Relaxed structures: YNi2Zn

Films of YNi2Zn with (001) faces were cut to different thicknesses. Each has the bulk's composition, and bare surfaces. Indices refer to the conventional cell of the ordered crystal (Pmma). The in-plane lattice was held at the bulk's, and all atoms relaxed.

YNi2Zn (Pmma), relaxed in r2SCAN+rVV10:
{"group": "Pmma", "cell": {"a": 4.895, "b": 3.917, "c": 6.548}, "sites": [["Ni", "2b", 0, 0.5, 0], ["Ni", "2e", 0.25, 0, 0.1153], ["Y", "2e", 0.25, 0, 0.7037], ["Zn", "2f", 0.25, 0.5, 0.3386]]}

The (001) surface of YNi2Zn (Pmma), 6.5 Å film, relaxed in r2SCAN:
8
Lattice="4.9166 0 0 0 3.9301 0 0 0 17.4515" pbc="T T F"
Zn 3.687 1.965 6.587
Y 1.229 0 6.771
Ni 3.687 0 8.012
Ni 0 1.965 8.726
Ni 2.458 1.965 8.726
Ni 1.229 0 9.439
Y 3.687 0 10.681
Zn 1.229 1.965 10.864

The (001) surface of YNi2Zn (Pmma), 6.5 Å film, relaxed in PBEsol:
8
Lattice="4.8792 0 0 0 3.9099 0 0 0 17.4515" pbc="T T F"
Zn 3.659 1.955 6.575
Y 1.22 0 6.79
Ni 3.659 0 8.009
Ni 0 1.955 8.726
Ni 2.44 1.955 8.726
Ni 1.22 0 9.442
Y 3.659 0 10.662
Zn 1.22 1.955 10.876

The (001) surface of YNi2Zn (Pmma), 6.5 Å film, relaxed in r2SCAN+rVV10:
8
Lattice="4.8947 0 0 0 3.9166 0 0 0 17.4515" pbc="T T F"
Zn 3.671 1.958 6.59
Y 1.224 0 6.765
Ni 3.671 0 8.02
Ni 0 1.958 8.726
Ni 2.447 1.958 8.726
Ni 1.224 0 9.432
Y 3.671 0 10.687
Zn 1.224 1.958 10.862

The (001) surface of YNi2Zn (Pmma), 13.0 Å film, relaxed in r2SCAN:
16
Lattice="4.9166 0 0 0 3.9301 0 0 0 23.9692" pbc="T T F"
Zn 3.687 1.965 6.558
Y 1.229 0 6.756
Ni 3.687 0 7.973
Ni 0.024 1.965 8.659
Ni 2.434 1.965 8.659
Ni 1.229 0 9.432
Y 3.687 0 10.645
Zn 1.229 1.965 10.914
Zn 3.687 1.965 13.055
Y 1.229 0 13.325
Ni 3.687 0 14.537
Ni 2.483 1.965 15.31
Ni 4.892 1.965 15.31
Ni 1.229 0 15.997
Y 3.687 0 17.213
Zn 1.229 1.965 17.411

The (001) surface of YNi2Zn (Pmma), 13.0 Å film, relaxed in PBEsol:
16
Lattice="4.8792 0 0 0 3.9099 0 0 0 23.9692" pbc="T T F"
Zn 3.659 1.955 6.58
Y 1.22 0 6.806
Ni 3.659 0 8.001
Ni 0.022 1.955 8.697
Ni 2.417 1.955 8.697
Ni 1.22 0 9.462
Y 3.659 0 10.659
Zn 1.22 1.955 10.953
Zn 3.659 1.955 13.016
Y 1.22 0 13.31
Ni 3.659 0 14.507
Ni 2.462 1.955 15.273
Ni 4.857 1.955 15.273
Ni 1.22 0 15.968
Y 3.659 0 17.163
Zn 1.22 1.955 17.389

The (001) surface of YNi2Zn (Pmma), 13.0 Å film, relaxed in r2SCAN+rVV10:
16
Lattice="4.8947 0 0 0 3.9166 0 0 0 23.9692" pbc="T T F"
Zn 3.671 1.958 6.576
Y 1.224 0 6.765
Ni 3.671 0 7.994
Ni 0.024 1.958 8.676
Ni 2.424 1.958 8.676
Ni 1.224 0 9.443
Y 3.671 0 10.658
Zn 1.224 1.958 10.927
Zn 3.671 1.958 13.042
Y 1.224 0 13.311
Ni 3.671 0 14.526
Ni 2.471 1.958 15.293
Ni 4.871 1.958 15.293
Ni 1.224 0 15.976
Y 3.671 0 17.204
Zn 1.224 1.958 17.393

The (001) surface of YNi2Zn (Pmma), 19.6 Å film, relaxed in r2SCAN:
24
Lattice="4.9166 0 0 0 3.9301 0 0 0 30.4869" pbc="T T F"
Zn 3.687 1.965 6.533
Y 1.229 0 6.735
Ni 3.687 0 7.94
Ni 0.025 1.965 8.631
Ni 2.433 1.965 8.631
Ni 1.229 0 9.41
Y 3.687 0 10.614
Zn 1.229 1.965 10.888
Zn 3.687 1.965 13.022
Y 1.229 0 13.302
Ni 3.687 0 14.491
Ni 0 1.965 15.243
Ni 2.458 1.965 15.243
Ni 1.229 0 15.996
Y 3.687 0 17.185
Zn 1.229 1.965 17.465
Zn 3.687 1.965 19.599
Y 1.229 0 19.873
Ni 3.687 0 21.077
Ni 2.484 1.965 21.856
Ni 4.891 1.965 21.856
Ni 1.229 0 22.547
Y 3.687 0 23.751
Zn 1.229 1.965 23.954

The (001) surface of YNi2Zn (Pmma), 19.6 Å film, relaxed in PBEsol:
24
Lattice="4.8792 0 0 0 3.9099 0 0 0 30.4869" pbc="T T F"
Zn 3.659 1.955 6.586
Y 1.22 0 6.818
Ni 3.659 0 8.002
Ni 0.023 1.955 8.7
Ni 2.416 1.955 8.7
Ni 1.22 0 9.473
Y 3.659 0 10.661
Zn 1.22 1.955 10.96
Zn 3.659 1.955 13.016
Y 1.22 0 13.318
Ni 3.659 0 14.494
Ni 0 1.955 15.243
Ni 2.44 1.955 15.243
Ni 1.22 0 15.993
Y 3.659 0 17.169
Zn 1.22 1.955 17.471
Zn 3.659 1.955 19.527
Y 1.22 0 19.826
Ni 3.659 0 21.014
Ni 2.463 1.955 21.787
Ni 4.856 1.955 21.787
Ni 1.22 0 22.485
Y 3.659 0 23.669
Zn 1.22 1.955 23.901

The (001) surface of YNi2Zn (Pmma), 19.6 Å film, relaxed in r2SCAN+rVV10:
24
Lattice="4.8947 0 0 0 3.9166 0 0 0 30.4869" pbc="T T F"
Zn 3.671 1.958 6.567
Y 1.224 0 6.761
Ni 3.671 0 7.978
Ni 0.025 1.958 8.664
Ni 2.422 1.958 8.664
Ni 1.224 0 9.437
Y 3.671 0 10.644
Zn 1.224 1.958 10.917
Zn 3.671 1.958 13.025
Y 1.224 0 13.306
Ni 3.671 0 14.493
Ni 0 1.958 15.243
Ni 2.447 1.958 15.243
Ni 1.224 0 15.994
Y 3.671 0 17.181
Zn 1.224 1.958 17.461
Zn 3.671 1.958 19.569
Y 1.224 0 19.843
Ni 3.671 0 21.049
Ni 2.472 1.958 21.823
Ni 4.87 1.958 21.823
Ni 1.224 0 22.509
Y 3.671 0 23.726
Zn 1.224 1.958 23.92
